Relaxed structures from a DFT study of gaseous Mo(CO)3(CNMe); name: tricarbonyl(methyl isocyanide)molybdenum

They can include metastable forms and fragments. An ion may have rearranged or come apart. Learned potentials proposed many of the starting structures.

The neutral form of Mo(CO)3(CNMe) (5 C, 3 H, 1 Mo, 1 N and 3 O atoms, singlet), relaxed in ωB97X-D3(BJ):
13
pbc="F F F"
Mo -0.839 1.466 0.148
C -0.967 3.449 0.454
O -0.958 4.584 0.638
C 0.414 1.386 1.593
O 1.191 1.33 2.451
C 0.663 1.804 -0.991
O 1.587 1.998 -1.663
C -0.647 -0.64 -0.168
N -0.427 -1.772 -0.323
C -0.074 -3.136 -0.5
H 0.31 -3.542 0.446
H -0.958 -3.711 -0.812
H 0.703 -3.216 -1.273

The cation of Mo(CO)3(CNMe) (5 C, 3 H, 1 Mo, 1 N and 3 O atoms, charge +1, doublet), relaxed in ωB97X-D3(BJ):
13
pbc="F F F"
Mo -0.99 1.282 0.305
C -1.649 3.232 0.766
O -1.949 4.294 1.006
C 0.374 1.244 1.722
O 1.193 1.22 2.512
C 0.466 2.16 -0.677
O 1.334 2.661 -1.218
C -0.424 -0.752 -0.237
N -0.084 -1.817 -0.514
C 0.352 -3.136 -0.853
H 1.441 -3.195 -0.718
H -0.152 -3.855 -0.193
H 0.088 -3.337 -1.9

The anion of Mo(CO)3(CNMe) (5 C, 3 H, 1 Mo, 1 N and 3 O atoms, charge -1, doublet), relaxed in ωB97X-D3(BJ):
13
pbc="F F F"
Mo -0.792 1.325 0.163
C -0.882 3.298 0.457
O -0.845 4.452 0.631
C 0.559 1.176 1.506
O 1.388 1.073 2.327
C 0.644 1.569 -1.072
O 1.524 1.708 -1.833
C -1.117 -0.697 -0.157
N -1.173 -1.9 -0.337
C -0.042 -2.813 -0.406
H -0.143 -3.586 0.373
H -0.037 -3.322 -1.384
H 0.917 -2.283 -0.268
